Relaxed surfaces of Sr3As6Ga2In4 (P63mc)

Miller indices refer to the conventional cell with roughly a = 4.2 Å, c = 53.7 Å. A slab's termination, or an adsorbate's site, needn't be the most stable one. Unless it was free, the lattice is the bulk crystal's, which may come from another functional.

A (10-10) slab (36 As, 12 Ga, 24 In and 18 Sr atoms), relaxed in r2SCAN:
90
Lattice="4.1875 0 0 0 53.6585 0 0 0 27.4883" pbc="T T F"
In 2.094 14.38 8.18
Ga 2.094 11.784 8.319
As 0 15.879 8.474
Ga 2.094 30.03 8.522
In 2.094 32.63 8.496
In 2.094 47.663 8.455
In 2.094 50.432 8.45
As 0 10.544 8.723
As 0 28.771 8.859
As 0 34.114 8.875
As 0 46.189 8.878
As 0 51.908 8.881
Sr 2.094 17.845 9.922
Sr 2.094 8.458 9.98
Sr 2.094 26.634 10.024
Sr 2.094 44.23 10.348
Sr 2.094 0.184 10.359
Sr 2.094 36.002 10.417
Ga 0 11.786 11.083
In 0 14.477 11.051
As 0 19.649 11.106
As 0 24.79 11.111
As 0 6.671 11.151
Ga 0 29.885 11.277
In 0 32.572 11.366
In 0 47.603 11.41
In 0 50.462 11.402
As 0 42.442 11.526
As 0 1.985 11.585
As 0 37.751 11.736
As 2.094 10.837 12.195
As 2.094 15.651 12.216
In 2.094 20.799 12.29
In 2.094 23.613 12.294
In 2.094 5.567 12.403
As 2.094 28.891 12.351
As 2.094 33.691 12.587
As 2.094 46.479 12.62
As 2.094 51.596 12.613
Ga 2.094 2.931 12.681
In 2.094 41.292 12.721
Ga 2.094 38.641 12.875
Sr 0 8.76 13.502
Sr 0 17.633 13.538
Sr 0 26.753 13.561
Sr 0 53.582 13.927
Sr 0 35.589 13.986
Sr 0 44.462 13.951
Ga 2.094 11.812 14.614
In 2.094 14.463 14.768
Ga 2.094 29.76 14.807
As 2.094 6.862 14.902
As 2.094 19.649 14.868
As 2.094 24.767 14.875
As 2.094 2.062 15.137
In 2.094 32.396 15.085
In 2.094 47.629 15.198
In 2.094 50.442 15.194
As 2.094 37.666 15.293
As 2.094 42.48 15.272
As 0 10.922 15.752
As 0 28.814 15.903
As 0 15.612 15.963
In 0 5.743 16.122
In 0 20.774 16.078
In 0 23.633 16.086
Ga 0 3.055 16.211
As 0 33.5 16.337
Ga 0 38.615 16.405
In 0 41.306 16.437
As 0 46.478 16.382
As 0 51.62 16.378
Sr 2.094 9.173 17.072
Sr 2.094 17.401 17.14
Sr 2.094 27.014 17.13
Sr 2.094 35.288 17.508
Sr 2.094 53.463 17.464
Sr 2.094 44.674 17.566
As 0 1.942 18.63
As 0 7.284 18.614
As 0 19.36 18.61
As 0 25.079 18.608
As 0 37.373 18.765
Ga 2.094 3.201 18.966
In 2.094 5.801 18.992
In 2.094 20.834 19.033
In 2.094 23.603 19.038
As 0 42.709 19.014
Ga 2.094 38.613 19.169
In 2.094 41.209 19.308

A (10-11) slab (36 As, 12 Ga, 24 In and 18 Sr atoms), relaxed in r2SCAN with the first 47 atoms held:
90
Lattice="4.1875 0 0 2.0938 53.7809 0 0 0 29.4583" pbc="T T F"
Ga 2.094 38.156 11.916
In 2.094 40.777 12.094
As 2.094 6.236 12.182
Sr 4.188 26.276 12.325
As 2.094 45.963 12.444
Ga 2.094 11.225 12.519
In 2.094 13.845 12.697
As 2.094 51.135 12.794
Sr 4.188 35.076 12.92
As 2.094 19.032 13.047
Ga 4.188 2.342 13.131
In 4.188 4.963 13.308
As 2.094 24.204 13.397
Sr 4.188 43.875 13.515
As 4.188 10.186 13.661
Ga 2.094 29.192 13.734
In 2.094 31.813 13.911
As 4.188 14.955 13.983
Sr 4.188 53.044 14.134
In 4.188 20.138 14.333
As 2.094 37.036 14.264
In 4.188 22.925 14.522
As 2.094 41.805 14.586
Sr 2.094 8.063 14.729
As 4.188 28.154 14.875
In 2.094 46.988 14.936
In 2.094 49.775 15.125
As 4.188 32.923 15.197
Sr 2.094 16.863 15.324
As 4.188 1.223 15.478
Ga 4.188 37.911 15.535
In 4.188 40.532 15.712
As 4.188 5.992 15.801
Sr 2.094 26.031 15.943
Ga 4.188 10.98 16.138
As 4.188 45.719 16.062
In 4.188 13.601 16.315
As 4.188 50.89 16.412
Sr 2.094 34.831 16.538
Ga 2.094 2.098 16.749
As 4.188 18.788 16.665
In 2.094 4.719 16.926
As 4.188 23.959 17.015
Sr 2.094 43.631 17.133
As 2.094 9.942 17.279
Ga 4.188 28.947 17.352
In 4.188 31.568 17.529
In 2.094 47.47 8.349
In 2.094 50.231 8.546
As 4.188 45.977 8.676
As 4.188 51.672 9.077
Ga 4.188 11.445 9.735
In 4.188 14.027 9.781
Sr 2.094 43.877 9.926
As 2.094 10.189 10.083
As 2.094 15.467 10.251
Sr 2.094 53.53 10.638
Ga 4.188 29.423 10.709
In 4.188 31.968 10.831
As 4.188 37.606 10.794
As 4.188 41.999 10.955
Sr 4.188 8.067 11.185
As 2.094 28.245 11.235
In 4.188 47.187 11.305
As 2.094 33.332 11.436
In 4.188 50.061 11.498
Sr 4.188 17.325 11.78
As 2.094 1.499 11.949
As 2.094 14.672 17.608
Sr 2.094 52.574 17.649
As 4.188 36.822 17.805
In 2.094 19.855 17.96
In 2.094 22.73 18.158
Sr 4.188 8.031 18.28
As 4.188 41.483 18.297
As 2.094 27.956 18.41
As 2.094 32.692 18.844
In 2.094 39.882 18.825
Sr 4.188 16.391 18.862
As 2.094 0.749 19.025
Ga 2.094 37.225 19.329
Ga 4.188 1.947 19.534
Sr 4.188 26.038 19.47
As 2.094 6.005 19.567
In 4.188 4.511 19.835
Sr 4.188 34.563 19.924
As 2.094 18.297 20.399
As 2.094 23.995 20.778
In 4.188 19.736 20.921
In 4.188 22.496 21.11

A (20-21) slab (72 As, 24 Ga, 48 In and 36 Sr atoms), relaxed in r2SCAN with the first 109 atoms held:
180
Lattice="4.1875 0 0 2.0938 107.3782 0 0 0 30.2941" pbc="T T F"
As 2.094 28.651 11.898
Ga 4.188 65.28 11.926
In 4.188 67.905 12.015
As 2.094 33.428 12.059
Sr 2.094 107.13 12.131
Ga 2.094 38.425 12.228
As 4.188 73.101 12.19
In 2.094 41.05 12.317
Sr 4.188 8.567 12.429
As 4.188 78.281 12.365
As 2.094 46.246 12.492
Ga 4.188 83.278 12.534
In 4.188 85.903 12.623
Sr 4.188 17.381 12.726
As 2.094 51.426 12.667
Ga 2.094 56.423 12.836
As 4.188 91.136 12.8
In 2.094 59.049 12.925
Sr 4.188 26.566 13.037
As 4.188 95.913 12.961
As 2.094 64.281 13.102
In 4.188 101.105 13.137
In 4.188 103.896 13.231
Sr 4.188 35.381 13.335
As 2.094 69.058 13.263
As 2.094 1.756 13.408
In 2.094 74.25 13.439
In 2.094 77.042 13.533
As 2.094 6.533 13.569
Sr 4.188 44.195 13.633
Ga 2.094 11.53 13.738
As 2.094 82.279 13.71
In 2.094 14.155 13.827
Sr 4.188 53.38 13.943
As 2.094 87.056 13.871
As 2.094 19.35 14.003
Ga 2.094 92.053 14.04
In 2.094 94.678 14.129
As 2.094 24.531 14.178
Sr 4.188 62.194 14.241
Ga 2.094 29.528 14.346
As 2.094 99.874 14.305
In 2.094 32.153 14.435
Sr 4.188 71.009 14.539
As 2.094 105.054 14.48
Ga 4.188 2.673 14.648
As 2.094 37.385 14.612
In 4.188 5.298 14.737
As 2.094 42.162 14.773
Sr 4.188 80.194 14.849
As 4.188 10.53 14.914
In 2.094 47.354 14.949
In 2.094 50.146 15.043
As 4.188 15.308 15.075
Sr 4.188 89.008 15.147
As 2.094 55.384 15.22
In 4.188 20.499 15.251
In 4.188 23.291 15.345
As 2.094 60.161 15.382
Sr 4.188 97.823 15.445
As 4.188 28.529 15.522
Ga 2.094 65.157 15.55
In 2.094 67.783 15.639
As 4.188 33.306 15.684
As 2.094 72.978 15.815
Sr 4.188 107.008 15.755
Ga 4.188 38.303 15.853
In 4.188 40.928 15.941
As 2.094 78.159 15.99
Sr 2.094 8.444 16.053
As 4.188 46.124 16.117
Ga 2.094 83.155 16.159
In 2.094 85.781 16.247
As 4.188 51.304 16.292
Sr 2.094 17.259 16.351
As 2.094 91.013 16.424
Ga 4.188 56.301 16.461
In 4.188 58.926 16.549
As 2.094 95.79 16.586
Sr 2.094 26.443 16.661
As 4.188 64.158 16.726
In 2.094 100.982 16.761
As 4.188 68.935 16.888
In 2.094 103.774 16.855
As 4.188 1.633 17.032
Sr 2.094 35.258 16.959
In 4.188 74.127 17.063
As 4.188 6.41 17.194
In 4.188 76.919 17.157
Sr 2.094 44.073 17.257
As 4.188 82.157 17.334
Ga 4.188 11.407 17.363
In 4.188 14.032 17.451
As 4.188 86.934 17.496
As 4.188 19.228 17.627
Sr 2.094 53.257 17.567
Ga 4.188 91.931 17.665
As 4.188 24.408 17.802
In 4.188 94.556 17.753
Sr 2.094 62.072 17.865
As 4.188 99.751 17.929
Ga 4.188 29.405 17.971
In 4.188 32.03 18.06
As 4.188 104.932 18.104
As 4.188 37.263 18.236
Sr 2.094 70.887 18.163
Ga 2.094 2.55 18.273
In 2.094 5.176 18.362
As 4.188 42.04 18.398
In 2.094 47.612 8.35
In 2.094 50.379 8.455
As 4.188 46.13 8.723
As 4.188 51.84 8.925
Ga 2.094 65.389 9.149
In 2.094 67.974 9.109
As 4.188 64.143 9.532
As 4.188 69.437 9.503
Ga 2.094 83.41 9.749
In 2.094 85.99 9.708
Sr 2.094 44.075 10.044
As 4.188 82.165 10.134
As 4.188 87.449 10.125
In 2.094 101.148 10.067
In 2.094 103.883 10.172
Sr 2.094 53.74 10.432
As 4.188 99.729 10.571
Ga 4.188 11.668 10.737
Sr 2.094 62.057 10.711
As 4.188 105.326 10.68
In 4.188 14.209 10.765
Ga 4.188 29.615 11.045
Sr 2.094 71.34 10.983
As 4.188 37.817 11.135
As 4.188 42.231 11.135
In 4.188 32.166 11.235
As 2.094 10.502 11.273
As 2.094 15.629 11.26
In 4.188 47.431 11.312
Sr 2.094 80.082 11.308
In 4.188 50.313 11.408
Sr 2.094 89.336 11.611
As 4.188 55.539 11.686
As 4.188 60.223 11.757
Sr 2.094 97.713 11.881
As 2.094 10.454 18.448
Sr 2.094 80.301 18.392
As 2.094 15.145 18.705
Sr 2.094 88.653 18.673
As 4.188 55.114 18.847
In 2.094 20.333 18.888
In 2.094 23.216 18.984
In 2.094 40.442 19.044
Sr 2.094 97.922 19.012
As 2.094 28.451 19.064
As 4.188 60.231 19.21
As 2.094 33.194 19.343
Sr 2.094 106.667 19.284
Ga 2.094 56.233 19.477
Sr 4.188 8.563 19.578
In 2.094 58.771 19.59
As 4.188 72.717 19.615
Ga 2.094 37.792 19.705
As 4.188 78.316 19.72
Sr 4.188 16.915 19.902
As 4.188 90.653 19.984
In 2.094 74.157 20.115
Sr 4.188 26.571 20.188
In 2.094 76.893 20.226
Sr 4.188 35.074 20.386
As 4.188 95.924 20.355
Ga 2.094 91.869 20.454
As 2.094 1.294 20.602
In 2.094 94.442 20.667
Ga 4.188 2.522 21.045
As 2.094 6.587 20.951
In 4.188 5.099 21.256
As 2.094 18.858 21.385
As 2.094 24.57 21.562
In 4.188 20.316 21.851
In 4.188 23.082 21.938

A (10-12) slab (36 As, 12 Ga, 24 In and 18 Sr atoms), relaxed in r2SCAN with the first 42 atoms held:
90
Lattice="4.1875 0 0 0 54.1465 0 0 0 28.9612" pbc="T T F"
Sr 2.094 26.099 12.106
Sr 0 53.172 12.106
As 0 18.823 12.342
As 2.094 9.956 12.363
Ga 0 37.979 12.492
In 2.094 47.076 12.502
In 0 40.582 12.844
In 2.094 49.844 12.876
As 2.094 14.693 13.004
As 0 23.959 13.036
Sr 0 7.766 13.287
Sr 2.094 34.839 13.287
As 0 45.734 13.54
As 2.094 0.891 13.578
In 2.094 19.841 13.699
Ga 0 28.914 13.706
In 2.094 22.609 14.074
In 0 31.517 14.058
As 2.094 5.628 14.218
As 0 50.871 14.234
Sr 0 16.506 14.469
Sr 2.094 43.579 14.469
As 2.094 27.802 14.776
As 0 36.705 14.759
Ga 0 1.679 14.904
Ga 2.094 10.582 14.888
In 2.094 13.185 15.239
In 0 4.282 15.256
As 2.094 32.539 15.416
As 0 41.442 15.399
Sr 0 25.613 15.699
Sr 2.094 52.686 15.699
As 2.094 18.337 15.936
As 0 9.47 15.957
Ga 2.094 37.493 16.086
In 0 46.59 16.095
In 2.094 40.097 16.437
In 0 49.358 16.469
As 0 14.207 16.597
As 2.094 23.473 16.63
Sr 2.094 7.28 16.881
Sr 0 34.353 16.881
Ga 2.094 11.484 8.578
As 0 10.214 8.818
In 2.094 14.061 8.772
As 0 15.478 9.306
In 0 47.393 9.448
Sr 2.094 8.035 9.707
As 2.094 45.931 9.812
In 0 50.119 9.83
As 0 1.954 10.159
As 0 6.094 10.55
As 2.094 51.485 10.499
Ga 2.094 29.352 10.715
Sr 0 43.787 10.901
Sr 2.094 17.219 10.969
In 2.094 31.888 10.98
As 0 28.135 11.138
As 2.094 37.545 11.315
Ga 2.094 1.973 11.405
Ga 0 11.049 11.374
In 2.094 4.848 11.585
In 0 13.719 11.656
As 0 33.202 11.687
As 2.094 41.864 11.792
As 0 0.429 17.062
As 2.094 45.246 17.149
In 0 19.324 17.288
Ga 2.094 28.483 17.318
In 0 22.178 17.686
As 2.094 50.395 17.845
As 0 5.074 17.883
In 2.094 31.104 17.854
Sr 2.094 15.811 17.973
Sr 0 43.178 18.074
In 2.094 3.418 18.298
As 0 27.392 18.284
As 2.094 36.287 18.28
Ga 2.094 0.73 18.654
Sr 0 52.213 19.043
As 2.094 40.918 19.068
Sr 2.094 25.415 19.21
As 0 32.168 19.166
In 0 39.299 19.488
As 0 17.614 19.632
Ga 0 36.62 19.823
In 2.094 19.02 20.236
Sr 2.094 34 20.322
As 0 23.282 20.384
In 2.094 21.767 20.614

A (10-12) slab (36 As, 12 Ga, 24 In and 18 Sr atoms), relaxed in r2SCAN with the first 42 atoms held:
90
Lattice="4.1875 0 0 0 54.1465 0 0 0 28.9612" pbc="T T F"
Sr 2.094 26.099 12.106
Sr 0 53.172 12.106
As 0 18.823 12.342
As 2.094 9.956 12.363
Ga 0 37.979 12.492
In 2.094 47.076 12.502
In 0 40.582 12.844
In 2.094 49.844 12.876
As 2.094 14.693 13.004
As 0 23.959 13.036
Sr 0 7.766 13.287
Sr 2.094 34.839 13.287
As 0 45.734 13.54
As 2.094 0.891 13.578
In 2.094 19.841 13.699
Ga 0 28.914 13.706
In 2.094 22.609 14.074
In 0 31.517 14.058
As 2.094 5.628 14.218
As 0 50.871 14.234
Sr 0 16.506 14.469
Sr 2.094 43.579 14.469
As 2.094 27.802 14.776
As 0 36.705 14.759
Ga 0 1.679 14.904
Ga 2.094 10.582 14.888
In 2.094 13.185 15.239
In 0 4.282 15.256
As 2.094 32.539 15.416
As 0 41.442 15.399
Sr 0 25.613 15.699
Sr 2.094 52.686 15.699
As 2.094 18.337 15.936
As 0 9.47 15.957
Ga 2.094 37.493 16.086
In 0 46.59 16.095
In 2.094 40.097 16.437
In 0 49.358 16.469
As 0 14.207 16.597
As 2.094 23.473 16.63
Sr 2.094 7.28 16.881
Sr 0 34.353 16.881
Ga 2.094 11.475 8.575
As 0 10.206 8.825
In 2.094 14.051 8.768
As 0 15.47 9.307
In 0 47.394 9.443
Sr 2.094 8.019 9.712
As 2.094 45.932 9.82
In 0 50.114 9.832
As 0 1.838 10.144
As 2.094 51.476 10.504
As 0 6.079 10.562
Ga 2.094 29.349 10.716
Sr 0 43.793 10.898
Sr 2.094 17.216 10.963
In 2.094 31.884 10.988
As 0 28.132 11.141
As 2.094 37.513 11.331
Ga 2.094 1.978 11.384
Ga 0 11.047 11.373
In 2.094 4.812 11.578
In 0 13.717 11.652
As 0 33.201 11.688
As 2.094 41.861 11.792
As 0 0.441 17.079
As 2.094 45.245 17.153
In 0 19.321 17.296
Ga 2.094 28.479 17.318
In 0 22.175 17.691
As 2.094 50.395 17.849
As 0 5.067 17.891
In 2.094 31.103 17.851
Sr 2.094 15.815 17.978
Sr 0 43.174 18.076
In 2.094 3.417 18.304
As 0 27.389 18.285
As 2.094 36.284 18.28
Ga 2.094 0.728 18.66
As 2.094 40.917 19.07
Sr 0 52.203 19.052
Sr 2.094 25.404 19.214
As 0 32.164 19.164
In 0 39.298 19.487
As 0 17.613 19.634
Ga 0 36.619 19.822
In 2.094 19.017 20.244
Sr 2.094 33.995 20.322
As 0 23.274 20.385
In 2.094 21.759 20.621
